Computed properties of KInC2O6 (R-3)

This crystal was modelled from KAlC2O6 (R-3; itself a constructed crystal) by replacing Al by In.

How was it computed?
r2SCAN: meta-GGA DFT (our DFT code), gave the structure
HSE06: hybrid DFT (VASP), at the r2SCAN geometry
PBEsol: plane-wave DFT (our DFT code), relaxed for itself
SevenNet-0: machine-learned potential, relaxed for itself

Computing times, on virtual CPUs of a shared AMD EPYC server
Method | k-points | One run
r2SCAN (our DFT code) | 7×7×7 | 61 s on 1 CPU
PBEsol (our DFT code) | 7×7×7 | 38 s on 1 CPU
r2SCAN (our DFT code, second run) | 7×7×7 | 33 s on 1 CPU
HSE12s (our DFT code) | 4×4×4 | 53 s on 1 CPU
HSE06 (VASP) | 4×4×4 | not given
HSE06+BSE (VASP) | 5×5×5 | not given
SevenNet-0 | n/a | under 1 s on 1 CPU
One run is the wall time to compute the 10-atom cell from scratch, at fixed geometry with those k-points, plus any analysis of its bands, orbitals and charges, which differs between methods. The time of a method with +BSE in its name includes its semilocal bands and screening, but not the run whose gap it borrows.

The formation energy's elemental references include diamond-cubic C.

What does the calculation predict?
Property | r2SCAN | HSE06 | PBEsol | SevenNet-0
Band gap (eV) | 4.16 | 5.41 | 3.44 | n/a
Formation energy (eV/atom) | −1.767 | n/a | −1.671 | −1.655
Volume per atom (Å³) | 13.19 | n/a | 13.19 | 13.86
Mean static permittivity | 6.9 | n/a | 7.3 | n/a
Bulk modulus (GPa) | n/a | n/a | 52 | 41
Mean electronic permittivity | 2.61 | n/a | 2.79 | n/a
Shear modulus (GPa) | n/a | n/a | 24 | 19
Debye temperature from elasticity (K) | n/a | n/a | 372 | 335

In r2SCAN the gap is indirect; the valence edge is mainly O p. Excitons were added by the Bethe-Salpeter equation (HSE06+BSE, in VASP), on PBEsol bands moved rigidly to the gap of HSE06. In tests, such excitons' binding energies lay up to 35% above those of published calculations. The ions are held still. In a polar crystal their screening weakens the real binding, at times severalfold if it is well under 1 eV. The equation's k-mesh and limited bands can put its refractive index 5% off, or 10% near the absorption edge. HSE06's gap is often 1 to 3 eV too narrow in a wide-gap crystal, and about 1 eV in a thin film, which puts the excitons too low by as much, and an index up to 15% too high. In HSE06+BSE, the lowest direct exciton's binding energy is 1.96 eV, the lowest bright exciton's energy is 5.16 eV and the mean refractive index at 589 nm is 1.75. The binding energy counts from the smallest direct gap, and that exciton is dark or weak.

What is known of its stability?
At 0 K, r2SCAN finds no imaginary vibration at the zone centre.

Where are the atoms?
The crystal is trigonal (R-3). Its primitive cell in extended XYZ format, in Å:
10
Lattice="-4.9626 0 0 2.4813 -4.2978 0 2.4813 1.4326 6.1855" pbc="T T T"
C 0 -2.865 1.885
C 0 0 4.3
O -2.998 0.256 1.855
O 2.998 -3.121 4.331
O -0.761 -1.83 1.855
O 0.761 -1.035 4.331
O 1.277 -2.724 1.855
O -1.277 -0.141 4.331
In 2.481 -1.433 3.093
K 0 0 0

K has 6 O at 2.71 Å; In has 6 O at 2.16 Å; C has 3 O at 1.29 Å.